Relaxed point defects in Bi2SbSe3 (P-3m1)

Each is one defect in a periodic cell, named by the atoms that it adds and removes. Nearby atoms may have rearranged, and its site needn't be the most stable one. Unless it was free, the lattice is the bulk crystal's, which may come from another functional.

One Sb vacancy (Bi28Sb13Se42), relaxed in r2SCAN+rVV10:
83
Lattice="-8.3437 -7.2259 0 -2.0859 10.8388 0 -12.5156 -7.2259 -23.5359" pbc="T T T"
Se -18.772 -8.432 -22.118
Se -14.603 -8.425 -22.118
Se -20.865 -4.814 -22.116
Se -16.686 -4.812 -22.117
Se -12.517 -4.815 -22.116
Se -18.775 -1.205 -22.12
Se -14.6 -1.202 -22.118
Bi -18.772 -10.838 -20.585
Bi -16.688 -7.222 -20.584
Bi -12.519 -7.224 -20.582
Bi -18.775 -3.612 -20.584
Bi -14.602 -3.608 -20.583
Bi -16.688 0.002 -20.588
Bi -12.514 0.001 -20.584
Se -16.684 -9.63 -18.654
Se -16.69 -2.404 -18.655
Se -14.601 1.204 -18.655
Se -18.773 -6.019 -18.647
Se -14.612 -6.009 -18.645
Se -10.432 -6.031 -18.645
Se -12.501 -2.401 -18.645
Bi -14.6 -8.426 -16.758
Bi -12.514 -4.814 -16.761
Bi -18.774 -1.201 -16.757
Bi -14.599 -1.202 -16.758
Bi -16.703 -4.802 -16.732
Bi -10.41 -1.192 -16.732
Bi -12.516 2.391 -16.732
Se -16.653 -7.196 -15.164
Se -12.513 -7.229 -15.203
Se -14.605 -3.607 -15.202
Se -10.422 -3.606 -15.202
Se -16.685 0.004 -15.208
Se -12.507 -0.037 -15.164
Se -10.467 3.631 -15.163
Sb -16.7 -2.422 -12.581
Sb -8.348 -2.391 -12.581
Sb -14.582 1.198 -12.582
Sb -10.425 1.203 -12.579
Sb -14.392 -5.92 -12.515
Sb -10.623 -5.898 -12.518
Sb -12.528 -2.63 -12.524
Sb -10.494 -1.256 -11.053
Sb -8.262 2.378 -11.052
Sb -12.525 2.489 -11.055
Sb -14.566 -8.364 -11.042
Sb -8.419 -4.824 -11.044
Sb -14.558 -1.267 -11.043
Se -12.517 -7.207 -8.334
Se -10.452 -3.626 -8.333
Se -6.261 -3.617 -8.344
Se -12.52 0.007 -8.336
Se -8.354 -0.01 -8.336
Se -10.422 3.607 -8.336
Se -6.24 3.597 -8.334
Bi -10.434 -6.024 -6.781
Bi -12.516 -2.414 -6.782
Bi -8.348 -2.417 -6.785
Bi -4.178 -2.406 -6.785
Bi -10.432 1.202 -6.783
Bi -6.258 1.203 -6.782
Bi -8.339 4.814 -6.786
Se -8.329 -4.828 -4.874
Se -10.425 -1.208 -4.871
Se -6.272 -1.216 -4.874
Se -12.522 2.402 -4.871
Se -8.346 2.412 -4.871
Se -4.173 2.406 -4.882
Se -6.261 6.035 -4.874
Bi -10.43 -3.611 -2.942
Bi -6.258 -3.615 -2.949
Bi -8.347 -0.004 -2.943
Bi -4.169 -0.004 -2.941
Bi -10.427 3.609 -2.943
Bi -6.262 3.609 -2.942
Bi -4.173 7.227 -2.944
Se -8.346 -2.41 -1.407
Se -4.169 -2.408 -1.407
Se -10.43 1.202 -1.407
Se -6.257 1.207 -1.408
Se -2.09 1.203 -1.409
Se -8.343 4.812 -1.406
Se -4.169 4.813 -1.409
